Relaxed surfaces of LiCu2S2 (P-3m1)

Miller indices refer to the conventional cell with roughly a = 3.8 Å, c = 6.3 Å. A slab's termination, or an adsorbate's site, needn't be the most stable one. Unless it was free, the lattice is the bulk crystal's, which may come from another functional.

A (10-11) slab (6 Cu, 3 Li and 6 S atoms), relaxed in RPBE:
15
Lattice="3.825 0 0 1.9125 7.236 0 0 0 21.8116" pbc="T T F"
S 3.825 0.299 7.571
Cu 1.913 1.509 7.73
S 1.913 3.777 8.141
Li 3.825 5.7 8.146
Cu 3.825 2.866 8.942
Cu 3.825 0.092 9.88
S 3.825 6.213 10.673
Li 1.913 4.203 10.906
S 3.825 2.193 11.138
Cu 1.913 1.078 11.931
Cu 3.825 5.54 12.87
Li 3.825 2.706 13.665
S 1.913 4.629 13.671
Cu 1.913 6.898 14.082
S 1.913 0.871 14.241

A (10-11) slab with Cl added as an adsorbate (1 Cl, 12 Cu, 6 Li and 12 S atoms), relaxed in RPBE with the first 16 atoms held:
31
Lattice="1.9125 7.236 0 -7.6501 0 0 0 0 21.8116" pbc="T T F"
S -3.825 0.299 6.321
S 0 0.299 6.321
Cu -5.738 1.509 6.48
Cu -1.913 1.509 6.48
S -5.738 3.777 6.891
S -1.913 3.777 6.891
Li -3.825 5.7 6.896
Li 0 5.7 6.896
Cu -3.825 2.866 7.692
Cu 0 2.866 7.692
Cu -3.825 0.092 8.63
Cu 0 0.092 8.63
S -3.825 6.213 9.423
S 0 6.213 9.423
Li -5.738 4.203 9.656
Li -1.913 4.203 9.656
S -3.813 2.246 9.891
S 0.014 2.219 9.87
Cu -1.867 1.129 10.564
Cu -5.752 1.164 10.593
Cu -3.893 5.427 11.571
Cu 0.061 5.737 11.736
S -1.915 4.62 12.351
Li -3.554 2.676 12.499
S -1.965 0.668 12.777
S -5.596 1.079 12.851
S -5.697 5.087 12.873
Cu -2.044 6.825 12.851
Cu -7.559 0.031 13.709
Li -6.65 3.012 14.082
Cl 0.044 1.467 15.506

A (10-11) slab with Cl added as an adsorbate (1 Cl, 12 Cu, 6 Li and 12 S atoms), relaxed in RPBE with the first 16 atoms held:
31
Lattice="1.9125 7.236 0 -7.6501 0 0 0 0 21.8116" pbc="T T F"
S -3.825 0.299 6.321
S 0 0.299 6.321
Cu -5.738 1.509 6.48
Cu -1.913 1.509 6.48
S -5.738 3.777 6.891
S -1.913 3.777 6.891
Li -3.825 5.7 6.896
Li 0 5.7 6.896
Cu -3.825 2.866 7.692
Cu 0 2.866 7.692
Cu -3.825 0.092 8.63
Cu 0 0.092 8.63
S -3.825 6.213 9.423
S 0 6.213 9.423
Li -5.738 4.203 9.656
Li -1.913 4.203 9.656
S -3.821 2.211 9.902
S -0.004 2.194 9.915
Cu -5.724 1.081 10.62
Cu -1.928 1.077 10.63
Cu -3.76 5.71 11.695
Cu -0.057 5.712 11.699
S -5.732 4.612 12.331
Li 0.049 2.83 12.429
S -1.909 4.586 12.37
Li -3.866 2.772 12.465
S -1.996 0.632 12.875
S -5.651 0.651 12.87
Cu -5.732 6.864 12.958
Cu -1.903 6.583 13.684
Cl -1.981 6.161 15.806

A (10-11) slab with Cl added as an adsorbate (1 Cl, 12 Cu, 6 Li and 12 S atoms), relaxed in RPBE with the first 16 atoms held:
31
Lattice="1.9125 7.236 0 -7.6501 0 0 0 0 21.8116" pbc="T T F"
S -3.825 0.299 6.321
S 0 0.299 6.321
Cu -5.738 1.509 6.48
Cu -1.913 1.509 6.48
S -5.738 3.777 6.891
S -1.913 3.777 6.891
Li -3.825 5.7 6.896
Li 0 5.7 6.896
Cu -3.825 2.866 7.692
Cu 0 2.866 7.692
Cu -3.825 0.092 8.63
Cu 0 0.092 8.63
S -3.825 6.213 9.423
S 0 6.213 9.423
Li -5.738 4.203 9.656
Li -1.913 4.203 9.656
S -3.786 2.199 9.912
S -0.005 2.2 9.911
Cu -5.711 1.052 10.571
Cu -1.892 1.121 10.766
Cu -3.851 5.32 11.495
Cu -0.06 5.785 11.682
Li 0.066 2.906 12.423
S -1.92 4.63 12.417
S -5.792 4.751 12.415
Li -3.631 2.641 12.614
S -5.705 1.202 12.805
S -1.896 0.526 12.989
Cu -5.397 6.842 13.439
Cu -2.294 6.751 13.415
Cl -3.843 6.294 15.159

A (10-11) slab with Cl added as an adsorbate (1 Cl, 12 Cu, 6 Li and 12 S atoms), relaxed in RPBE with the first 16 atoms held:
31
Lattice="1.9125 7.236 0 -7.6501 0 0 0 0 21.8116" pbc="T T F"
S -3.825 0.299 6.321
S 0 0.299 6.321
Cu -5.738 1.509 6.48
Cu -1.913 1.509 6.48
S -5.738 3.777 6.891
S -1.913 3.777 6.891
Li -3.825 5.7 6.896
Li 0 5.7 6.896
Cu -3.825 2.866 7.692
Cu 0 2.866 7.692
Cu -3.825 0.092 8.63
Cu 0 0.092 8.63
S -3.825 6.213 9.423
S 0 6.213 9.423
Li -5.738 4.203 9.656
Li -1.913 4.203 9.656
S -3.808 2.178 9.874
S -0.007 2.203 9.894
Cu -5.708 1.112 10.608
Cu -1.921 1.096 10.677
Cu -3.879 5.728 11.674
Cu 0.042 5.725 11.744
S -5.739 4.562 12.299
Li 0.047 2.739 12.39
S -1.934 4.67 12.457
S -5.826 0.697 12.846
S -1.774 0.617 12.92
Cu -1.916 6.953 12.914
Cu -5.713 6.593 13.612
Li -3.871 4.417 14.137
Cl -4.958 5.743 15.607

A (10-11) slab (12 Cu, 6 Li and 12 S atoms), relaxed in RPBE with the first 16 atoms held:
30
Lattice="1.9125 7.236 0 -7.6501 0 0 0 0 21.8116" pbc="T T F"
S -3.825 0.299 6.321
S 0 0.299 6.321
Cu -5.738 1.509 6.48
Cu -1.913 1.509 6.48
S -5.738 3.777 6.891
S -1.913 3.777 6.891
Li -3.825 5.7 6.896
Li 0 5.7 6.896
Cu -3.825 2.866 7.692
Cu 0 2.866 7.692
Cu -3.825 0.092 8.63
Cu 0 0.092 8.63
S -3.825 6.213 9.423
S 0 6.213 9.423
Li -5.738 4.203 9.656
Li -1.913 4.203 9.656
S -3.807 2.196 9.89
S -0.018 2.188 9.886
Cu -5.736 1.125 10.638
Cu -1.916 1.031 10.737
Cu 0.006 5.388 11.555
Cu -3.839 5.74 11.704
Li -0.027 2.652 12.42
Li -3.737 2.813 12.374
S -5.717 4.602 12.409
S -1.935 4.658 12.411
Cu -1.797 6.917 12.827
Cu 1.764 6.86 12.848
S -5.767 0.713 12.906
S -1.914 1 13.078
